Relaxed structures from a DFT study of these cases:
- Fe (Im-3m)
- pseudomorphic Fe on Pt(110)

They can include metastable forms and reference structures, such as a clean host or a free molecule. Learned potentials proposed many of the starting structures, and made any amorphous part.

Whole layers (FePt11, net moment 3.3 μB), relaxed in r2SCAN+rVV10 with the first 3 atoms held:
12
Lattice="2.7759 0 0 0 3.9257 0 0 0 35.9" pbc="T T F"
Pt 0 0 2
Pt 1.388 1.963 3.388
Pt 0 0 4.776
Pt 1.388 1.963 6.179
Pt 0.001 0 7.554
Pt 1.389 1.963 8.953
Pt 0.002 0 10.337
Pt 1.39 1.963 11.74
Pt 0.002 0.001 13.139
Pt 1.39 1.963 14.523
Pt 0.002 0.001 16.104
Fe 1.39 1.964 16.995

Whole layers (FePt11, net moment 3.8 μB), relaxed in PBEsol with the first 3 atoms held:
12
Lattice="2.7707 0 0 0 3.9184 0 0 0 35.8332" pbc="T T F"
Pt 0 0 1.996
Pt 1.385 1.959 3.382
Pt 0 0 4.767
Pt 1.386 1.959 6.16
Pt 0.001 0 7.537
Pt 1.387 1.959 8.929
Pt 0.002 0 10.31
Pt 1.387 1.959 11.707
Pt 0.002 0 13.102
Pt 1.388 1.959 14.485
Pt 0.002 0 16.041
Fe 1.388 1.959 16.953

Whole layers (FePt11, net moment 3.9 μB), relaxed in rev-vdW-DF2 with the first 3 atoms held:
12
Lattice="2.7964 0 0 0 3.9547 0 0 0 36.1653" pbc="T T F"
Pt 0 0 2.015
Pt 1.398 1.977 3.413
Pt 0 0 4.811
Pt 1.396 1.977 6.22
Pt 2.792 0 7.608
Pt 1.391 1.977 9.014
Pt 2.787 0 10.408
Pt 1.387 1.977 11.819
Pt 2.784 0 13.226
Pt 1.385 1.977 14.623
Pt 2.783 0 16.201
Fe 1.385 1.977 17.114

Whole layers (FePt11, net moment 4 μB), relaxed in RPBE with the first 3 atoms held:
12
Lattice="2.8235 0 0 0 3.993 0 0 0 36.5153" pbc="T T F"
Pt 0 0 2.034
Pt 1.412 1.997 3.446
Pt 0 0 4.858
Pt 1.412 1.997 6.282
Pt 2.823 0 7.682
Pt 1.411 1.997 9.104
Pt 2.823 0 10.51
Pt 1.411 1.997 11.937
Pt 2.822 0 13.358
Pt 1.411 1.997 14.771
Pt 2.822 0 16.375
Fe 1.411 1.997 17.285

Whole layers (Fe2Pt11, net moment 6.2 μB), relaxed in r2SCAN+rVV10 with the first 3 atoms held:
13
Lattice="2.7759 0 0 0 3.9257 0 0 0 35.9" pbc="T T F"
Pt 0 0 2
Pt 1.388 1.963 3.388
Pt 0 0 4.776
Pt 1.388 1.963 6.176
Pt 0.001 0 7.553
Pt 1.389 1.963 8.949
Pt 0.001 0 10.335
Pt 1.389 1.963 11.733
Pt 0.001 0 13.14
Pt 1.389 1.963 14.543
Pt 0.002 0 15.992
Fe 1.38 1.963 17.214
Fe 2.724 0 18.39

Whole layers (Fe2Pt11, net moment 6.6 μB), relaxed in PBEsol with the first 3 atoms held:
13
Lattice="2.7707 0 0 0 3.9184 0 0 0 35.8332" pbc="T T F"
Pt 0 0 1.996
Pt 1.385 1.959 3.382
Pt 0 0 4.767
Pt 1.386 1.959 6.159
Pt 0.001 0 7.537
Pt 1.387 1.959 8.926
Pt 0.003 0 10.31
Pt 1.389 1.959 11.703
Pt 0.003 0 13.101
Pt 1.388 1.959 14.504
Pt 0.003 0 15.93
Fe 1.389 1.959 17.155
Fe 2.763 0 18.311

Whole layers (Fe2Pt11, net moment 6.7 μB), relaxed in rev-vdW-DF2 with the first 3 atoms held:
13
Lattice="2.7964 0 0 0 3.9547 0 0 0 36.1653" pbc="T T F"
Pt 0 0 2.015
Pt 1.398 1.977 3.413
Pt 0 0 4.811
Pt 1.398 1.977 6.219
Pt 2.796 0 7.609
Pt 1.397 1.977 9.012
Pt 2.795 0 10.409
Pt 1.396 1.977 11.815
Pt 2.794 0 13.228
Pt 1.395 1.977 14.643
Pt 2.793 0 16.089
Fe 1.394 1.977 17.319
Fe 2.789 0 18.49

Whole layers (Fe2Pt11, net moment 6.9 μB), relaxed in RPBE with the first 3 atoms held:
13
Lattice="2.8235 0 0 0 3.993 0 0 0 36.5153" pbc="T T F"
Pt 0 0 2.034
Pt 1.412 1.997 3.446
Pt 0 0 4.858
Pt 1.412 1.997 6.281
Pt 0 0 7.682
Pt 1.412 1.997 9.099
Pt 0 0 10.51
Pt 1.411 1.997 11.93
Pt 2.822 0 13.359
Pt 1.409 1.997 14.787
Pt 2.821 0 16.256
Fe 1.409 1.997 17.494
Fe 2.8 0 18.689

Whole layers (Fe2Pt11, net moment 9 μB), relaxed in r2SCAN+rVV10 with the first 3 atoms held:
13
Lattice="2.7759 0 0 0 3.9257 0 0 0 35.9" pbc="T T F"
Pt 0 0 2
Pt 1.388 1.963 3.388
Pt 0 0 4.776
Pt 1.389 1.963 6.177
Pt 0.002 0 7.553
Pt 1.391 1.963 8.949
Pt 0.005 0 10.337
Pt 1.394 1.963 11.733
Pt 0.008 0 13.14
Pt 1.396 1.963 14.544
Pt 0.007 0 15.992
Fe 1.402 1.963 17.216
Fe 0.04 0 18.39

Whole layers (Fe2Pt11, net moment 8.9 μB), relaxed in r2SCAN+rVV10 with the first 3 atoms held:
13
Lattice="2.7759 0 0 0 3.9257 0 0 0 35.9" pbc="T T F"
Pt 0 0 2
Pt 1.388 1.963 3.388
Pt 0 0 4.776
Pt 1.389 1.963 6.179
Pt 0.003 3.925 7.552
Pt 1.393 1.962 8.951
Pt 0.006 3.925 10.334
Pt 1.395 1.962 11.727
Pt 0.008 3.924 13.129
Pt 1.395 1.961 14.534
Pt 0.002 3.924 15.899
Fe 2.73 1.961 17.402
Fe 1.353 3.924 18.123

Whole layers (Fe2Pt11, net moment 9 μB), relaxed in r2SCAN+rVV10 with the first 3 atoms held:
13
Lattice="2.7759 0 0 0 3.9257 0 0 0 35.9" pbc="T T F"
Pt 0 0 2
Pt 1.388 1.963 3.388
Pt 0 0 4.776
Pt 1.388 1.963 6.177
Pt 0.001 0 7.554
Pt 1.389 1.963 8.949
Pt 0.001 0 10.337
Pt 1.388 1.963 11.734
Pt 2.775 0 13.141
Pt 1.387 1.963 14.545
Pt 0 0 15.993
Fe 1.381 1.963 17.217
Fe 2.739 0.001 18.392

Whole layers (Fe3Pt11, net moment 9 μB), relaxed in PBEsol with the first 3 atoms held:
14
Lattice="2.7707 0 0 0 3.9184 0 0 0 35.8332" pbc="T T F"
Pt 0 0 1.996
Pt 1.385 1.959 3.382
Pt 0 0 4.767
Pt 1.386 1.959 6.16
Pt 0.001 0 7.536
Pt 1.386 1.959 8.928
Pt 0.001 0 10.307
Pt 1.388 1.959 11.701
Pt 0.003 0 13.099
Pt 1.39 1.959 14.488
Pt 2.769 0 15.948
Fe 1.298 1.959 17.09
Fe 2.211 0 18.392
Fe 0.622 1.959 19.283

Whole layers (Fe3Pt11, net moment 9.1 μB), relaxed in rev-vdW-DF2 with the first 3 atoms held:
14
Lattice="2.7964 0 0 0 3.9547 0 0 0 36.1653" pbc="T T F"
Pt 0 0 2.015
Pt 1.398 1.977 3.413
Pt 0 0 4.811
Pt 1.398 1.977 6.219
Pt 0 0 7.606
Pt 1.397 1.977 9.012
Pt 2.796 0 10.404
Pt 1.399 1.977 11.812
Pt 0.002 0 13.224
Pt 1.403 1.977 14.626
Pt 2.794 0 16.106
Fe 1.316 1.977 17.252
Fe 2.256 0 18.572
Fe 0.656 1.977 19.472

Whole layers (Fe3Pt11, net moment 9.5 μB), relaxed in RPBE with the first 3 atoms held:
14
Lattice="2.8235 0 0 0 3.993 0 0 0 36.5153" pbc="T T F"
Pt 0 0 2.034
Pt 1.412 1.997 3.446
Pt 0 0 4.858
Pt 1.412 1.997 6.282
Pt 0.001 0 7.68
Pt 1.412 1.997 9.101
Pt 0 0 10.506
Pt 1.413 1.997 11.928
Pt 0.003 0 13.356
Pt 1.417 1.997 14.772
Pt 0.001 0 16.272
Fe 1.333 1.997 17.433
Fe 2.335 0 18.784
Fe 0.737 1.997 19.733

Whole layers (Fe3Pt11, net moment 8.2 μB), relaxed in r2SCAN+rVV10 with the first 3 atoms held:
14
Lattice="2.7759 0 0 0 3.9257 0 0 0 35.9" pbc="T T F"
Pt 0 0 2
Pt 1.388 1.963 3.388
Pt 0 0 4.776
Pt 1.388 1.963 6.18
Pt 0 0 7.555
Pt 1.388 1.963 8.953
Pt 0 0.001 10.341
Pt 1.388 1.964 11.733
Pt 0 0.001 13.152
Pt 1.388 1.964 14.522
Pt 0 0.001 16.078
Fe 1.388 1.964 17.071
Fe 1.388 0.001 18.425
Fe 1.388 1.964 19.682

Whole layers (Fe3Pt11, net moment 11.4 μB), relaxed in r2SCAN+rVV10 with the first 3 atoms held:
14
Lattice="2.7759 0 0 0 3.9257 0 0 0 35.9" pbc="T T F"
Pt 0 0 2
Pt 1.388 1.963 3.388
Pt 0 0 4.776
Pt 1.388 1.963 6.18
Pt 0 0 7.551
Pt 1.388 1.963 8.953
Pt 0 0 10.332
Pt 1.388 1.963 11.729
Pt 0 0 13.125
Pt 1.388 1.963 14.546
Pt 0 0 15.882
Fe 0 1.962 17.4
Fe 1.388 3.925 18.142
Fe 1.388 1.962 19.466

Whole layers (Fe3Pt11, net moment 8.5 μB), relaxed in r2SCAN+rVV10 with the first 3 atoms held:
14
Lattice="2.7759 0 0 0 3.9257 0 0 0 35.9" pbc="T T F"
Pt 0 0 2
Pt 1.388 1.963 3.388
Pt 0 0 4.776
Pt 1.387 1.963 6.179
Pt 2.774 0 7.553
Pt 1.385 1.963 8.953
Pt 2.772 0 10.336
Pt 1.383 1.963 11.733
Pt 2.772 0 13.141
Pt 1.388 1.963 14.532
Pt 2.775 0 16.015
Fe 1.293 1.963 17.148
Fe 2.282 0 18.484
Fe 0.716 1.963 19.445

Whole layers (Fe3Pt11, net moment 11.2 μB), relaxed in r2SCAN+rVV10 with the first 3 atoms held:
14
Lattice="2.7759 0 0 0 3.9257 0 0 0 35.9" pbc="T T F"
Pt 0 0 2
Pt 1.388 1.963 3.388
Pt 0 0 4.776
Pt 1.388 1.963 6.178
Pt 0 0 7.549
Pt 1.388 1.963 8.952
Pt 0 0 10.326
Pt 1.388 1.963 11.732
Pt 0 0 13.12
Pt 1.388 1.963 14.556
Pt 0 0 15.887
Fe 0 1.963 17.281
Fe 0 0 18.679
Fe 1.388 1.963 19.375

Whole layers (Fe3Pt11, net moment 8.5 μB), relaxed in r2SCAN+rVV10 with the first 3 atoms held:
14
Lattice="2.7759 0 0 0 3.9257 0 0 0 35.9" pbc="T T F"
Pt 0 0 2
Pt 1.388 1.963 3.388
Pt 0 0 4.776
Pt 1.388 1.963 6.176
Pt 2.775 0 7.552
Pt 1.388 1.963 8.95
Pt 0.002 0 10.334
Pt 1.39 1.963 11.731
Pt 0.001 0 13.139
Pt 1.383 1.963 14.53
Pt 2.771 0 16.012
Fe 1.483 1.963 17.148
Fe 0.498 3.925 18.48
Fe 2.064 1.962 19.44

Whole layers (FePt11, net moment 3.9 μB), relaxed in r2SCAN+rVV10 with the first 3 atoms held:
12
Lattice="2.7759 0 0 0 3.9257 0 0 0 35.9" pbc="T T F"
Pt 0 0 2
Pt 1.388 1.963 3.388
Pt 0 0 4.776
Pt 1.387 1.963 6.178
Pt 2.774 0.001 7.55
Pt 1.385 1.964 8.961
Pt 2.773 0.002 10.331
Pt 1.385 1.966 11.741
Pt 2.772 0.003 13.132
Pt 1.381 1.966 14.494
Fe 2.768 0.004 15.833
Pt 1.38 1.967 17.097

Whole layers (FePt11, net moment 4 μB), relaxed in PBEsol with the first 3 atoms held:
12
Lattice="2.7707 0 0 0 3.9184 0 0 0 35.8332" pbc="T T F"
Pt 0 0 1.996
Pt 1.385 1.959 3.382
Pt 0 0 4.767
Pt 1.386 1.959 6.162
Pt 0.001 3.918 7.533
Pt 1.387 1.958 8.939
Pt 0.002 3.917 10.306
Pt 1.388 1.958 11.709
Pt 0.003 3.917 13.097
Pt 1.388 1.958 14.448
Fe 0.002 3.917 15.781
Pt 1.388 1.958 17.023

Whole layers (FePt11, net moment 4.1 μB), relaxed in rev-vdW-DF2 with the first 3 atoms held:
12
Lattice="2.7964 0 0 0 3.9547 0 0 0 36.1653" pbc="T T F"
Pt 0 0 2.015
Pt 1.398 1.977 3.413
Pt 0 0 4.811
Pt 1.397 1.978 6.221
Pt 2.795 0.001 7.604
Pt 1.396 1.978 9.024
Pt 2.794 0.001 10.403
Pt 1.395 1.978 11.821
Pt 2.792 0.001 13.22
Pt 1.393 1.978 14.587
Fe 2.789 0.001 15.919
Pt 1.389 1.978 17.187

Whole layers (FePt11, net moment 4.3 μB), relaxed in RPBE with the first 3 atoms held:
12
Lattice="2.8235 0 0 0 3.993 0 0 0 36.5153" pbc="T T F"
Pt 0 0 2.034
Pt 1.412 1.997 3.446
Pt 0 0 4.858
Pt 1.411 1.997 6.284
Pt 2.822 0.001 7.677
Pt 1.409 1.998 9.114
Pt 2.82 0.001 10.504
Pt 1.408 1.998 11.938
Pt 2.819 0.002 13.35
Pt 1.407 1.998 14.736
Fe 2.818 0.002 16.081
Pt 1.406 1.998 17.37
